Relaxed structures: C2/m Al2O3(100) on P21/m HfSe3(001)

4 cells of Al2O3(100) on 3 of HfSe3(001), with [001] along [100]; the film is strained by −3.8% and −4.2% in the plane and +4.2% along its normal. The learned potential PET-MAD placed the film on the substrate, for up to three pairs of terminations. DFT then relaxed up to 6 Å on each side of the interface, with the rest of the substrate held and the rest of the film rigid, and the same atoms of each slab alone.

The strained slab of C2/m Al2O3(100) alone (64 Al and 96 O atoms), relaxed in r2SCAN+rVV10:
160
Lattice="0 5.3766 0 -11.1691 0 0 0 0 35.84" pbc="T T F"
O -11.013 0.584 6.984
O -8.221 0.584 6.984
O -5.428 0.584 6.984
O -2.636 0.584 6.984
O -11.013 3.55 6.959
O -8.221 3.55 6.959
O -5.429 3.55 6.959
O -2.636 3.55 6.959
Al -9.617 4.752 7.213
Al -6.825 4.753 7.213
Al -4.032 4.752 7.213
Al -1.24 4.753 7.213
Al -11.013 2.074 7.908
Al -8.221 2.074 7.908
Al -5.429 2.074 7.908
Al -2.636 2.074 7.908
O -9.617 2.091 8.97
O -6.825 2.091 8.97
O -4.032 2.092 8.97
O -1.24 2.092 8.97
O -9.617 4.73 9.045
O -6.825 4.729 9.045
O -4.033 4.729 9.045
O -1.241 4.729 9.045
Al -11.014 4.756 10.062
Al -8.221 4.756 10.062
Al -5.429 4.756 10.062
Al -2.637 4.756 10.062
O -11.013 0.848 10.948
O -8.221 0.848 10.948
O -5.429 0.848 10.948
O -2.636 0.848 10.948
Al -9.617 2.007 10.883
Al -6.825 2.007 10.883
Al -4.033 2.007 10.883
Al -1.241 2.007 10.883
O -11.013 3.32 11.074
O -8.221 3.32 11.074
O -5.428 3.32 11.074
O -2.637 3.32 11.074
O -9.617 2.184 12.878
O -6.824 2.184 12.878
O -4.032 2.184 12.878
O -1.24 2.184 12.878
O -9.616 4.667 13.023
O -6.824 4.667 13.023
O -4.032 4.667 13.023
O -1.24 4.667 13.023
Al -11.012 3.503 13.05
Al -8.22 3.503 13.05
Al -5.428 3.503 13.05
Al -2.636 3.503 13.05
Al -9.617 0.757 13.928
Al -6.825 0.757 13.928
Al -4.032 0.757 13.928
Al -1.24 0.757 13.928
O -11.013 3.372 14.939
O -8.22 3.372 14.939
O -5.428 3.372 14.939
O -2.636 3.372 14.939
O -11.013 0.785 14.96
O -8.221 0.785 14.96
O -5.429 0.785 14.96
O -2.636 0.785 14.96
Al -9.616 3.4 15.971
Al -6.824 3.4 15.971
Al -4.032 3.4 15.971
Al -1.24 3.4 15.971
Al -11.013 0.654 16.848
Al -8.221 0.654 16.848
Al -5.428 0.654 16.848
Al -2.636 0.654 16.848
O -9.617 4.866 16.877
O -6.825 4.866 16.877
O -4.032 4.866 16.877
O -1.24 4.866 16.877
O -9.617 1.973 17.02
O -6.824 1.973 17.02
O -4.032 1.973 17.02
O -1.24 1.973 17.02
O -11.013 0.818 18.82
O -8.22 0.818 18.82
O -5.428 0.818 18.82
O -2.636 0.818 18.82
Al -9.616 2.137 18.993
Al -6.824 2.137 18.993
Al -4.032 2.137 18.993
Al -1.24 2.137 18.993
O -11.012 3.301 18.965
O -8.22 3.301 18.965
O -5.428 3.301 18.965
O -2.636 3.301 18.965
Al -11.013 4.768 19.87
Al -8.221 4.768 19.87
Al -5.429 4.768 19.87
Al -2.636 4.768 19.87
O -9.616 2.006 20.881
O -6.824 2.006 20.881
O -4.032 2.006 20.881
O -1.24 2.006 20.881
O -9.617 4.796 20.902
O -6.825 4.796 20.902
O -4.033 4.796 20.902
O -1.24 4.796 20.902
Al -11.013 2.034 21.913
Al -8.22 2.034 21.913
Al -5.428 2.034 21.913
Al -2.636 2.034 21.913
O -11.013 3.5 22.819
O -8.221 3.5 22.819
O -5.428 3.5 22.819
O -2.636 3.5 22.819
Al -9.617 4.665 22.791
Al -6.824 4.665 22.791
Al -4.032 4.665 22.791
Al -1.24 4.665 22.791
O -11.013 0.607 22.963
O -8.221 0.607 22.963
O -5.428 0.607 22.963
O -2.636 0.607 22.963
O -9.618 4.847 24.756
O -6.825 4.847 24.756
O -4.033 4.847 24.756
O -1.241 4.847 24.756
O -9.617 1.943 24.877
O -6.825 1.943 24.877
O -4.033 1.943 24.877
O -1.24 1.943 24.877
Al -11.013 0.785 24.952
Al -8.221 0.785 24.952
Al -5.429 0.785 24.952
Al -2.637 0.785 24.952
Al -9.619 3.412 25.767
Al -6.827 3.412 25.767
Al -4.034 3.412 25.767
Al -1.242 3.412 25.767
O -11.015 3.439 26.785
O -8.223 3.439 26.785
O -5.431 3.439 26.785
O -2.638 3.439 26.785
O -11.014 0.7 26.863
O -8.222 0.7 26.863
O -5.43 0.7 26.863
O -2.637 0.7 26.863
Al -9.618 0.717 27.928
Al -6.826 0.717 27.928
Al -4.033 0.717 27.928
Al -1.241 0.717 27.928
Al -11.015 3.416 28.616
Al -8.223 3.416 28.616
Al -5.43 3.416 28.616
Al -2.638 3.416 28.616
O -9.619 2.21 28.852
O -6.827 2.21 28.852
O -4.035 2.21 28.852
O -1.242 2.21 28.852
O -9.619 4.615 28.876
O -6.826 4.615 28.876
O -4.034 4.615 28.876
O -1.242 4.615 28.876
